Relaxed surfaces of ZrY2N3 (P-3m1)

Miller indices refer to the conventional cell with roughly a = 3.4 Å, c = 8.2 Å. A slab's termination, or an adsorbate's site, needn't be the most stable one. Unless it was free, the lattice is the bulk crystal's, which may come from another functional.

A (01-12) slab (15 N, 10 Y and 5 Zr atoms), relaxed in r2SCAN:
30
Lattice="3.3661 0 0 0 10.1608 0 0 0 24.997" pbc="T T F"
N 0 3.386 7.721
Y 1.683 5.099 7.72
Y 1.683 1.675 7.761
N 0 6.961 7.758
Zr 1.683 8.501 7.941
N 0 10.062 7.859
N 1.683 5.075 10.035
N 1.683 8.556 10.032
N 1.683 1.598 10.111
Y 0 3.352 10.126
Y 0 6.753 10.143
Zr 0 0.046 10.173
N 0 0.072 12.444
Zr 1.683 1.673 12.498
Y 1.683 5.022 12.512
N 0 6.753 12.498
Y 1.683 8.484 12.485
N 0 3.274 12.552
Zr 0 3.299 14.824
N 1.683 1.748 14.886
Y 0 6.753 14.854
Y 0 10.154 14.871
N 1.683 4.95 14.965
N 1.683 8.431 14.962
N 0 3.444 17.138
Zr 1.683 5.005 17.056
Y 1.683 1.67 17.236
N 0 6.545 17.239
Y 1.683 8.407 17.277
N 0 10.121 17.276

A (01-13) slab (18 N, 12 Y and 6 Zr atoms), relaxed in r2SCAN with the first 14 atoms held:
36
Lattice="3.3661 0 0 -1.683 12.0719 0 0 0 26.9459" pbc="T T F"
N 0 10.5 11.258
Y 1.683 8.768 11.669
N 0 7.092 12.02
Y 1.683 5.416 12.372
N 0 3.683 12.783
Zr 1.683 2.112 13.025
N 0 0.54 13.267
Y 0 10.879 13.679
N 1.683 9.204 14.03
Y 0 7.528 14.381
N 1.683 5.795 14.793
Zr 0 4.224 15.035
N 1.683 2.652 15.277
Y 0 0.919 15.688
Y 1.683 4.276 7.648
N 0 2.79 8.011
Y 1.683 1.088 8.427
N 1.683 11.53 8.82
Zr 0 10.033 9.201
N 1.683 8.499 9.347
Y 0 6.759 9.586
N 1.683 4.975 9.841
Y 0 3.312 10.375
N 1.683 1.574 10.724
Zr 0 0.053 11.072
N 0 11.33 16.094
Y 1.683 9.67 16.347
N 0 7.895 16.788
Zr 1.683 6.257 17.147
N 0 4.704 17.214
Y 1.683 3.012 17.687
N 0 1.39 18.012
Y 0 11.749 18.405
N 1.683 10.058 18.671
Zr 0 8.361 18.866
N 1.683 7.12 19.031
